Relaxed surfaces of CsSc12Ga6Te12 (P-62m)

Miller indices refer to the conventional cell with roughly a = 7.2 Å, c = 19.6 Å. A slab's termination, or an adsorbate's site, needn't be the most stable one. Unless it was free, the lattice is the bulk crystal's, which may come from another functional.

A (0001) slab (2 Cs, 12 Ga, 24 Sc and 24 Te atoms), relaxed in r2SCAN+rVV10 with the first 48 atoms held:
62
Lattice="7.1021 0 0 0 12.3013 0 0 0 36.5013" pbc="T T F"
Sc 4.746 0 12.711
Sc 1.178 2.04 12.711
Sc 4.729 4.111 12.711
Sc 1.195 6.151 12.711
Sc 4.729 8.191 12.711
Sc 1.178 10.261 12.711
Te 0 0 14.571
Te 3.551 2.05 14.566
Te 0 4.1 14.566
Te 3.551 6.151 14.571
Te 0 8.201 14.566
Te 3.551 10.251 14.566
Sc 4.732 0 16.42
Sc 1.185 2.052 16.42
Sc 4.736 4.098 16.42
Sc 1.181 6.151 16.42
Sc 4.736 8.203 16.42
Sc 1.185 10.249 16.42
Ga 0 0 18.251
Ga 2.367 0 18.251
Ga 3.551 2.05 18.251
Ga 5.919 2.05 18.251
Ga 0 4.1 18.251
Ga 2.367 4.101 18.251
Ga 3.551 6.151 18.251
Ga 5.918 6.151 18.251
Ga 0 8.201 18.251
Ga 2.367 8.201 18.251
Ga 3.551 10.251 18.251
Ga 5.919 10.251 18.251
Sc 4.732 0 20.082
Sc 1.185 2.052 20.082
Sc 4.736 4.098 20.082
Sc 1.181 6.151 20.082
Sc 4.736 8.203 20.082
Sc 1.185 10.249 20.082
Te 0 0 21.93
Te 3.551 2.05 21.935
Te 0 4.1 21.935
Te 3.551 6.151 21.93
Te 0 8.201 21.935
Te 3.551 10.251 21.935
Sc 4.746 0 23.79
Sc 1.178 2.04 23.79
Sc 4.729 4.111 23.79
Sc 1.195 6.151 23.79
Sc 4.729 8.191 23.79
Sc 1.178 10.261 23.79
Cs 0 0 8.436
Te 2.403 0 11.129
Te 5.903 2.071 11.138
Te 2.363 4.087 11.148
Te 2.363 8.214 11.148
Te 5.903 10.23 11.138
Te 5.922 6.151 11.157
Te 2.371 0 25.345
Te 5.914 2.064 25.353
Te 2.352 4.08 25.363
Te 5.954 6.151 25.373
Te 2.352 8.221 25.363
Te 5.914 10.238 25.353
Cs 3.551 6.151 28.065

A (11-23) slab (4 Cs, 24 Ga, 48 Sc and 48 Te atoms), relaxed in r2SCAN+rVV10 with the first 40 atoms held:
124
Lattice="12.3013 0 0 6.1506 22.7674 0 0 0 29.8192" pbc="T T F"
Ga 4.1 14.459 13.052
Ga 8.201 14.459 13.052
Ga 12.301 14.459 13.052
Sc 6.151 12.289 13.24
Sc 10.249 12.287 13.243
Sc 14.354 12.287 13.243
Sc 8.191 20.465 13.547
Sc 16.412 20.465 13.547
Sc 12.301 20.457 13.562
Te 6.151 9.546 14.469
Te 10.251 9.541 14.467
Te 14.351 9.541 14.467
Cs 12.301 2.245 14.622
Sc 4.111 7.351 14.64
Sc 8.191 7.351 14.64
Sc 12.301 7.343 14.655
Te 8.201 17.716 14.777
Te 12.301 17.712 14.774
Te 16.402 17.716 14.777
Te 2.07 5.414 14.947
Te 10.231 5.414 14.947
Te 6.151 5.398 14.978
Sc 6.151 15.525 14.953
Sc 10.249 15.523 14.956
Sc 14.354 15.523 14.956
Ga 4.101 13.352 15.145
Ga 8.201 13.352 15.145
Ga 12.301 13.352 15.145
Te 10.231 21.3 15.322
Te 14.372 21.3 15.322
Te 6.151 21.284 15.352
Ga 6.151 12.798 16.191
Ga 10.251 12.798 16.191
Ga 14.351 12.798 16.191
Sc 4.098 10.625 16.381
Sc 8.203 10.625 16.381
Sc 12.301 10.627 16.378
Sc 6.151 18.795 16.701
Sc 10.261 18.804 16.685
Sc 14.341 18.804 16.685
Te 6.151 12.914 8.181
Te 10.25 12.92 8.179
Te 14.353 12.92 8.179
Te 8.199 20.876 8.435
Te 12.301 20.879 8.436
Te 16.403 20.876 8.435
Te 6.151 8.871 8.588
Te 10.254 8.875 8.587
Te 14.348 8.875 8.587
Sc 4.097 10.851 8.584
Sc 8.204 10.851 8.584
Sc 12.301 10.855 8.58
Ga 8.2 16.925 8.831
Ga 12.301 16.925 8.831
Ga 16.402 16.925 8.831
Sc 6.151 18.74 8.851
Sc 10.251 18.738 8.852
Sc 14.352 18.738 8.852
Ga 6.151 16.024 9.749
Ga 10.25 16.025 9.75
Ga 14.352 16.025 9.75
Sc 4.102 13.893 10.147
Sc 8.2 13.893 10.147
Sc 12.301 13.899 10.143
Sc 10.244 21.728 10.362
Sc 14.359 21.728 10.362
Sc 6.151 21.752 10.364
Sc 6.151 8.99 11.449
Sc 10.277 8.983 11.448
Sc 14.326 8.983 11.448
Te 4.097 11.186 11.408
Te 8.204 11.186 11.408
Te 12.301 11.197 11.407
Cs 6.151 3.921 11.499
Te 6.151 19.257 11.724
Te 10.251 19.251 11.731
Te 14.352 19.251 11.731
Te 12.301 7.049 11.826
Te 4.085 7.07 11.8
Te 8.217 7.07 11.8
Sc 12.301 17.09 11.849
Sc 8.199 17.092 11.851
Sc 16.403 17.092 11.851
Te 6.151 0.132 11.972
Te 2.059 0.156 11.965
Te 10.242 0.156 11.965
Ga 6.151 14.993 11.955
Ga 10.251 14.991 11.955
Ga 14.352 14.991 11.955
Cs 6.151 0.905 17.656
Sc 2.033 5.523 17.74
Sc 10.268 5.523 17.74
Te 12.301 7.816 17.705
Te 4.096 7.855 17.672
Te 8.205 7.855 17.672
Sc 6.151 5.588 17.783
Sc 4.096 13.941 17.881
Sc 8.205 13.941 17.881
Sc 12.301 13.938 17.883
Te 6.151 16.057 17.97
Te 10.263 16.067 17.981
Te 14.339 16.067 17.981
Te 12.301 3.803 18.436
Ga 6.151 11.923 18.425
Ga 10.252 11.916 18.422
Ga 14.351 11.916 18.422
Te 8.213 19.702 18.463
Te 12.301 19.732 18.451
Te 16.389 19.702 18.463
Te 4.104 4.035 18.794
Te 8.198 4.035 18.794
Sc 6.151 9.312 19.179
Sc 10.246 9.309 19.184
Sc 14.356 9.309 19.184
Ga 4.101 11.113 19.478
Ga 8.2 11.113 19.478
Ga 12.301 11.101 19.473
Sc 8.234 17.269 19.907
Sc 12.301 17.343 19.948
Sc 16.368 17.269 19.907
Cs 6.151 20.979 21.421
Te 6.151 17.26 21.721
Te 10.24 17.397 21.746
Te 14.363 17.397 21.746

A (11-21) slab (3 Cs, 18 Ga, 36 Sc and 36 Te atoms), relaxed in r2SCAN+rVV10 with the first 40 atoms held:
93
Lattice="12.3013 0 0 6.1506 20.4322 0 0 0 27.9801" pbc="T T F"
Sc 6.151 17.807 11.892
Sc 10.249 17.806 11.896
Sc 14.354 17.806 11.896
Te 4.08 12.406 12.132
Te 8.221 12.406 12.132
Te 12.301 12.4 12.166
Sc 4.098 0.98 12.533
Sc 8.203 0.98 12.533
Sc 12.301 0.981 12.529
Cs 6.151 9.29 12.796
Sc 4.111 4.633 13.17
Sc 8.191 4.633 13.17
Sc 12.301 4.63 13.187
Ga 8.201 19.404 13.379
Ga 12.301 19.404 13.379
Ga 16.402 19.404 13.379
Te 6.151 15.574 13.905
Te 10.251 15.569 13.904
Te 14.351 15.569 13.904
Ga 6.151 19.198 14.545
Ga 10.251 19.198 14.545
Ga 14.351 19.198 14.545
Te 2.07 5.973 14.603
Te 6.151 5.967 14.637
Te 10.231 5.973 14.603
Sc 4.111 13.538 14.742
Sc 8.191 13.538 14.742
Sc 12.301 13.535 14.759
Te 4.1 2.394 15.185
Te 8.201 2.394 15.185
Te 12.301 2.389 15.184
Sc 8.203 17.189 15.393
Sc 12.301 17.189 15.389
Sc 16.399 17.189 15.393
Te 10.231 11.789 15.629
Te 14.372 11.789 15.629
Te 6.151 11.783 15.663
Sc 2.052 0.363 16.03
Sc 6.151 0.364 16.026
Sc 10.249 0.363 16.03
Te 4.098 3.482 8.173
Te 8.204 3.482 8.173
Te 12.301 3.476 8.165
Sc 2.051 1.579 9.23
Sc 6.151 1.579 9.225
Sc 10.25 1.579 9.23
Sc 2.032 4.919 9.738
Sc 6.151 4.914 9.73
Sc 10.269 4.919 9.738
Ga 6.151 20.266 9.776
Ga 10.252 20.266 9.773
Ga 14.351 20.266 9.773
Te 8.204 16.133 10.395
Te 12.301 16.147 10.38
Te 16.399 16.133 10.395
Te 4.095 6.487 10.928
Te 8.206 6.487 10.928
Ga 8.202 19.705 10.944
Ga 12.301 19.704 10.944
Ga 16.401 19.705 10.944
Te 12.301 6.475 10.956
Sc 6.151 14.297 11.402
Sc 10.279 14.293 11.403
Sc 14.324 14.293 11.403
Te 2.052 2.964 11.804
Te 6.151 2.961 11.8
Te 10.249 2.964 11.804
Sc 2.059 4.131 16.703
Sc 6.151 4.095 16.718
Sc 10.242 4.131 16.703
Ga 6.151 18.995 16.942
Ga 10.252 18.99 16.94
Ga 14.351 18.99 16.94
Cs 12.301 8.529 17.007
Te 8.2 14.951 17.469
Te 12.301 14.95 17.473
Te 16.402 14.951 17.469
Sc 10.242 12.778 18.245
Sc 14.361 12.778 18.245
Ga 8.201 18.614 18.233
Ga 12.301 18.614 18.234
Ga 16.401 18.614 18.233
Sc 6.151 12.803 18.272
Te 4.106 4.796 18.417
Te 8.195 4.796 18.417
Te 12.301 4.799 18.395
Sc 6.151 16.783 18.494
Sc 10.251 16.78 18.493
Sc 14.351 16.78 18.493
Cs 6.151 8.226 18.595
Te 4.106 11.539 19.604
Te 8.195 11.539 19.604
Te 12.301 11.555 19.593

A (11-22) slab (4 Cs, 24 Ga, 48 Sc and 48 Te atoms), relaxed in r2SCAN+rVV10 with the first 50 atoms held:
124
Lattice="12.3013 0 0 0 21.3379 0 0 0 29.8209" pbc="T T F"
Te 0 15.504 12.438
Te 4.1 15.499 12.436
Te 8.201 15.499 12.436
Ga 2.05 19.368 12.546
Ga 6.151 19.368 12.546
Ga 10.251 19.368 12.546
Sc 2.04 13.359 12.929
Sc 6.151 13.353 12.946
Sc 10.261 13.359 12.929
Sc 0 3.644 13.285
Sc 4.111 3.649 13.268
Sc 8.191 3.649 13.268
Te 4.08 11.488 13.518
Te 8.221 11.488 13.518
Te 0 11.476 13.551
Cs 6.151 8.305 13.662
Ga 0 18.974 13.662
Ga 4.1 18.974 13.662
Ga 8.201 18.974 13.662
Sc 2.052 16.853 14.17
Sc 6.151 16.854 14.167
Sc 10.249 16.853 14.17
Te 0 1.106 14.887
Te 4.1 1.111 14.889
Te 8.201 1.111 14.889
Te 2.07 4.736 14.901
Te 6.151 4.725 14.934
Te 10.231 4.736 14.901
Sc 2.052 20.306 15.389
Sc 6.151 20.307 15.386
Sc 10.249 20.306 15.389
Te 2.05 14.317 15.785
Te 6.151 14.322 15.786
Te 10.251 14.317 15.785
Ga 0 18.186 15.895
Ga 4.101 18.186 15.895
Ga 8.201 18.186 15.895
Sc 0 12.171 16.295
Sc 4.111 12.177 16.278
Sc 8.191 12.177 16.278
Sc 2.04 2.467 16.617
Sc 6.151 2.462 16.633
Sc 10.261 2.467 16.617
Te 2.07 10.306 16.867
Te 6.151 10.294 16.9
Te 10.231 10.306 16.867
Cs 0 7.123 17.011
Ga 2.05 17.792 17.011
Ga 6.151 17.792 17.011
Ga 10.251 17.792 17.011
Te 0 3.298 8.151
Te 4.101 3.297 8.151
Te 8.2 3.297 8.151
Sc 2.05 1.244 8.887
Sc 6.151 1.246 8.885
Sc 10.251 1.244 8.887
Te 2.054 16.724 9.041
Te 6.151 16.736 9.034
Te 10.247 16.724 9.041
Ga 0 20.785 9.146
Ga 4.101 20.786 9.145
Ga 8.2 20.786 9.145
Sc 4.122 14.747 9.722
Sc 8.179 14.747 9.722
Sc 0 14.758 9.72
Sc 2.056 4.432 9.93
Sc 10.245 4.432 9.93
Sc 6.151 4.453 9.929
Te 2.059 12.785 10.059
Te 6.151 12.781 10.094
Te 10.242 12.785 10.059
Ga 2.051 20.031 10.192
Ga 6.151 20.034 10.193
Ga 10.25 20.031 10.192
Cs 0 9.566 10.385
Sc 0 18.008 10.852
Sc 4.099 18.006 10.856
Sc 8.202 18.006 10.856
Te 0 5.832 11.344
Te 4.092 5.848 11.338
Te 8.209 5.848 11.338
Te 6.151 2.191 11.644
Te 2.051 2.186 11.652
Te 10.25 2.186 11.652
Sc 0 0.072 12.096
Sc 4.102 0.072 12.099
Sc 8.199 0.072 12.099
Sc 0 15.725 17.493
Sc 4.098 15.728 17.487
Sc 8.204 15.728 17.487
Te 4.079 3.647 18.211
Te 8.222 3.647 18.211
Te 0 3.557 18.285
Te 2.056 21.292 18.268
Te 6.151 21.305 18.349
Te 10.245 21.292 18.268
Sc 0 19.198 18.506
Sc 4.093 19.192 18.515
Sc 8.209 19.192 18.515
Te 0 13.125 19.22
Te 4.099 13.154 19.19
Te 8.203 13.154 19.19
Ga 6.151 17.271 19.35
Ga 2.048 17.272 19.351
Ga 10.253 17.272 19.351
Sc 2.04 10.846 19.613
Sc 10.262 10.846 19.613
Sc 6.151 10.893 19.641
Sc 0 1.377 20.092
Sc 4.118 1.507 20.055
Sc 8.183 1.507 20.055
Sc 2.054 14.801 20.483
Sc 6.151 14.803 20.482
Sc 10.247 14.801 20.483
Ga 0 16.616 20.508
Ga 4.1 16.628 20.507
Ga 8.201 16.628 20.507
Te 0 9.28 20.557
Cs 6.151 6.041 20.679
Te 4.104 9.512 20.85
Te 8.197 9.512 20.85
Te 6.151 2.212 21.757
Te 2.08 1.419 21.869
Te 10.221 1.419 21.869

A (20-21) slab (4 Cs, 24 Ga, 48 Sc and 48 Te atoms), relaxed in r2SCAN+rVV10 with the first 48 atoms held:
124
Lattice="7.1021 0 0 3.5511 40.7098 0 0 0 29.6942" pbc="T T F"
Sc 4.729 13.794 12.49
Sc 1.181 0.881 12.58
Te 7.102 15.628 12.76
Te 3.551 2.708 12.86
Sc 4.736 17.461 13.038
Sc 1.195 4.546 13.141
Ga 2.367 19.271 13.317
Ga 7.102 19.271 13.317
Te 5.907 32.442 13.276
Te 5.942 6.097 13.378
Sc 8.28 33.997 13.484
Sc 4.736 21.081 13.592
Cs 3.551 9.016 13.824
Te 3.551 35.828 13.774
Te 7.102 22.913 13.874
Sc 8.287 37.661 14.056
Sc 4.729 24.745 14.164
Te 5.942 11.935 14.27
Ga 3.551 39.471 14.331
Ga 5.919 39.471 14.33
Te 2.356 26.3 14.371
Sc 1.195 13.485 14.507
Sc 4.736 0.571 14.609
Te 3.551 15.323 14.788
Te 7.102 2.403 14.887
Sc 8.283 17.151 15.067
Sc 4.729 4.238 15.157
Ga 3.551 18.961 15.344
Ga 5.918 18.961 15.344
Te 9.458 32.138 15.264
Te 2.356 5.784 15.424
Sc 4.729 33.684 15.53
Sc 8.283 20.771 15.62
Te 7.102 35.519 15.8
Te 3.551 22.599 15.9
Sc 4.736 37.351 16.078
Sc 8.298 24.437 16.181
Te 2.356 11.622 16.317
Te 5.942 25.987 16.418
Ga 7.102 39.161 16.357
Ga 9.47 39.161 16.357
Sc 4.729 13.177 16.524
Sc 1.185 0.262 16.632
Te 7.102 15.009 16.814
Te 3.551 2.094 16.914
Cs 3.551 28.906 16.864
Sc 4.736 16.841 17.096
Sc 1.178 3.925 17.204
Te 2.468 13.518 7.795
Te 6.936 16.445 8.602
Sc 4.797 14.501 8.752
Te 6.076 33.474 8.921
Ga 7.056 19.976 8.992
Ga 2.426 19.972 9.065
Sc 4.716 18.237 9.219
Te 3.427 36.53 9.633
Sc 4.745 21.534 9.731
Te 6.93 23.515 9.715
Sc 8.379 34.644 9.8
Te 2.479 26.652 9.923
Ga 3.547 40.124 9.995
Ga 6.019 40.113 10.073
Te 5.968 12.516 10.217
Sc 8.303 14.186 10.182
Sc 8.335 38.414 10.231
Sc 4.766 25.248 10.451
Cs 7.026 29.926 10.511
Sc 4.762 0.999 10.744
Te 6.969 2.929 10.729
Te 3.501 16.016 10.777
Sc 8.209 17.79 11.023
Te 2.433 6.077 11.082
Sc 4.778 4.717 11.336
Ga 3.457 19.61 11.275
Ga 5.939 19.596 11.281
Te 9.589 32.654 11.252
Sc 4.803 34.331 11.289
Sc 8.199 21.404 11.561
Te 7.077 36.196 11.78
Te 3.491 23.177 11.877
Sc 8.308 25.119 11.941
Sc 4.678 37.977 12.022
Te 2.325 12.354 12.155
Ga 7.043 39.786 12.294
Ga 9.524 39.79 12.289
Te 5.975 26.718 12.429
Te 6.04 31.741 17.248
Ga 2.417 18.634 17.386
Ga 7.037 18.633 17.375
Te 5.867 5.374 17.486
Sc 4.678 20.442 17.642
Sc 8.358 33.335 17.725
Te 3.522 35.264 17.811
Te 7.068 22.225 17.879
Sc 8.22 37.039 18.111
Sc 1.227 13.037 18.347
Sc 4.804 24.087 18.408
Ga 3.473 38.842 18.403
Ga 5.952 38.845 18.393
Te 2.431 25.701 18.477
Te 5.979 11.686 18.713
Sc 8.214 40.652 18.671
Te 7.062 1.723 18.913
Sc 8.3 16.72 18.932
Te 3.421 14.793 18.955
Sc 4.822 33.18 19.237
Sc 8.3 20.001 19.436
Sc 4.742 3.538 19.464
Te 2.447 5.286 19.463
Ga 6.007 18.292 19.593
Ga 3.533 18.273 19.692
Te 9.626 31.797 19.699
Sc 8.358 23.708 19.922
Sc 4.769 36.914 19.949
Cs 6.677 7.955 20.001
Te 3.418 21.81 20.046
Te 6.968 34.95 19.959
Sc 4.761 40.213 20.463
Ga 9.549 38.506 20.621
Ga 7.079 38.511 20.673
Te 6.034 24.765 20.815
Sc 1.232 3.281 20.898
Te 3.387 1.39 21.078
Te 6.038 4.45 21.802

A (11-22) slab (4 Cs, 24 Ga, 48 Sc and 48 Te atoms), relaxed in r2SCAN+rVV10 with the first 69 atoms held:
124
Lattice="12.3013 0 0 0 21.3379 0 0 0 32.2721" pbc="T T F"
Te 4.08 9.124 12.621
Te 8.221 9.124 12.621
Te 0 9.112 12.654
Cs 6.151 5.941 12.765
Ga 0 16.61 12.765
Ga 4.1 16.61 12.765
Ga 8.201 16.61 12.765
Sc 2.052 14.489 13.273
Sc 6.151 14.49 13.269
Sc 10.249 14.489 13.273
Te 2.07 2.372 14.004
Te 6.151 2.361 14.036
Te 10.231 2.372 14.004
Te 0 20.08 13.99
Te 4.1 20.085 13.991
Te 8.201 20.085 13.991
Sc 2.052 17.942 14.492
Sc 6.151 17.944 14.488
Sc 10.249 17.942 14.492
Te 2.05 11.954 14.887
Te 6.151 11.958 14.889
Te 10.251 11.954 14.887
Ga 0 15.822 14.997
Ga 4.101 15.822 14.998
Ga 8.201 15.822 14.998
Sc 0 9.807 15.397
Sc 4.111 9.813 15.381
Sc 8.191 9.813 15.381
Sc 2.04 0.104 15.719
Sc 6.151 0.098 15.736
Sc 10.261 0.104 15.719
Te 2.07 7.942 15.969
Te 6.151 7.93 16.002
Te 10.231 7.942 15.969
Cs 0 4.759 16.114
Ga 2.05 15.428 16.114
Ga 6.151 15.428 16.114
Ga 10.251 15.428 16.114
Sc 0 13.308 16.618
Sc 4.098 13.307 16.622
Sc 8.203 13.307 16.622
Te 2.05 18.903 17.34
Te 6.151 18.898 17.338
Te 10.251 18.903 17.34
Te 0 1.179 17.385
Te 4.08 1.19 17.352
Te 8.221 1.19 17.352
Sc 0 16.762 17.837
Sc 4.098 16.76 17.84
Sc 8.203 16.76 17.84
Te 0 10.776 18.237
Te 4.1 10.772 18.236
Te 8.201 10.772 18.236
Ga 2.05 14.64 18.346
Ga 6.151 14.64 18.346
Ga 10.251 14.64 18.346
Sc 2.04 8.631 18.729
Sc 6.151 8.625 18.746
Sc 10.261 8.631 18.729
Sc 0 20.254 19.085
Sc 4.111 20.26 19.068
Sc 8.191 20.26 19.068
Te 4.08 6.76 19.318
Te 8.221 6.76 19.318
Te 0 6.748 19.351
Cs 6.151 3.577 19.462
Ga 0 14.246 19.462
Ga 4.1 14.246 19.462
Ga 8.201 14.246 19.462
Te 2.052 14.693 8.236
Te 6.151 14.687 8.239
Te 10.249 14.693 8.236
Sc 0 12.616 8.852
Sc 4.098 12.61 8.856
Sc 8.203 12.61 8.856
Te 6.151 10.649 9.077
Te 2.047 10.655 9.073
Te 10.255 10.655 9.073
Ga 2.056 18.003 9.132
Ga 6.151 18.006 9.13
Ga 10.245 18.003 9.132
Sc 4.102 15.743 10.098
Sc 8.2 15.743 10.098
Sc 0 15.754 10.09
Te 2.049 21.249 10.631
Te 10.252 21.249 10.631
Te 6.151 21.256 10.627
Sc 0 19.102 11.177
Sc 4.101 19.1 11.18
Sc 8.201 19.1 11.18
Te 0 13.167 11.617
Te 4.098 13.153 11.621
Te 8.204 13.153 11.621
Ga 2.05 17.106 11.581
Ga 6.151 17.107 11.579
Ga 10.251 17.106 11.581
Sc 2.023 10.969 11.954
Sc 6.151 10.974 11.956
Sc 10.278 10.969 11.954
Sc 4.101 1.034 12.425
Sc 8.2 1.034 12.425
Sc 0 1.053 12.431
Sc 2.052 12.282 19.925
Sc 6.151 12.281 19.922
Sc 10.249 12.282 19.925
Te 2.068 0.048 20.706
Te 6.151 0.007 20.732
Te 10.233 0.048 20.706
Te 4.104 17.655 20.74
Te 8.197 17.655 20.74
Te 0 17.654 20.754
Sc 2.054 15.471 21.08
Sc 6.151 15.472 21.081
Sc 10.247 15.471 21.08
Ga 0 13.399 21.751
Ga 4.102 13.396 21.751
Ga 8.199 13.396 21.751
Sc 2.073 19.162 22.462
Sc 6.151 19.157 22.509
Sc 10.228 19.162 22.462
Cs 0 1.821 23.382
Te 0 19.524 24.248
Te 4.085 19.413 24.285
Te 8.216 19.413 24.285

A (11-20) slab (3 Cs, 18 Ga, 36 Sc and 36 Te atoms), relaxed in r2SCAN+rVV10 with the first 41 atoms held:
93
Lattice="12.3013 0 0 0 20.1213 0 0 0 27.0332" pbc="T T F"
Ga 0 0 11.741
Ga 4.1 0 11.741
Ga 8.201 0 11.741
Te 0 3.68 11.741
Te 4.1 3.685 11.741
Te 8.201 3.685 11.741
Cs 0 10.061 11.741
Te 0 16.441 11.741
Te 4.1 16.437 11.741
Te 8.201 16.437 11.741
Sc 2.052 1.831 12.926
Sc 6.151 1.831 12.922
Sc 10.249 1.831 12.926
Sc 2.04 5.539 12.919
Sc 6.151 5.539 12.936
Sc 10.261 5.539 12.919
Sc 2.04 14.582 12.919
Sc 6.151 14.582 12.936
Sc 10.261 14.582 12.919
Sc 2.052 18.29 12.926
Sc 6.151 18.29 12.922
Sc 10.249 18.29 12.926
Ga 0 0 14.108
Ga 4.101 0 14.109
Ga 8.201 0 14.109
Te 0 7.107 14.132
Te 4.08 7.107 14.097
Te 8.221 7.107 14.097
Te 0 13.014 14.132
Te 4.08 13.014 14.097
Te 8.221 13.014 14.097
Ga 2.05 0 15.292
Ga 6.151 0 15.292
Ga 10.251 0 15.292
Te 2.05 3.685 15.292
Te 6.151 3.68 15.292
Te 10.251 3.685 15.292
Cs 6.151 10.061 15.292
Te 2.05 16.437 15.292
Te 6.151 16.441 15.292
Te 10.251 16.437 15.292
Ga 2.052 0 7.826
Ga 6.151 0 7.828
Ga 10.25 0 7.826
Te 2.053 3.444 8.107
Te 6.151 3.44 8.101
Te 10.248 3.444 8.107
Te 2.053 16.678 8.107
Te 6.151 16.681 8.101
Te 10.248 16.678 8.107
Sc 0 5.166 9.37
Sc 4.114 5.178 9.374
Sc 8.188 5.178 9.374
Sc 4.114 14.944 9.374
Sc 8.188 14.944 9.374
Sc 0 14.955 9.37
Sc 0 1.749 9.456
Sc 4.101 1.752 9.461
Sc 8.2 1.752 9.461
Sc 0 18.373 9.456
Sc 4.101 18.369 9.461
Sc 8.2 18.369 9.461
Te 2.051 6.927 10.312
Te 6.151 6.913 10.338
Te 10.25 6.927 10.312
Te 2.051 13.194 10.312
Te 6.151 13.208 10.338
Te 10.25 13.194 10.312
Ga 2.05 0 10.456
Ga 6.151 0 10.457
Ga 10.251 0 10.456
Sc 0 1.708 16.385
Sc 4.098 1.71 16.383
Sc 8.203 1.71 16.383
Sc 0 18.414 16.385
Sc 4.098 18.412 16.383
Sc 8.203 18.412 16.383
Sc 0 5.618 16.511
Sc 4.106 5.667 16.494
Sc 8.195 5.667 16.494
Sc 0 14.504 16.511
Sc 4.106 14.454 16.494
Sc 8.195 14.454 16.494
Ga 2.053 0 17.734
Ga 6.151 0 17.735
Ga 10.248 0 17.734
Te 6.151 6.809 17.913
Te 6.151 13.312 17.913
Cs 0 10.061 17.979
Te 2.045 6.598 18.061
Te 10.256 6.598 18.061
Te 2.045 13.523 18.061
Te 10.256 13.523 18.061
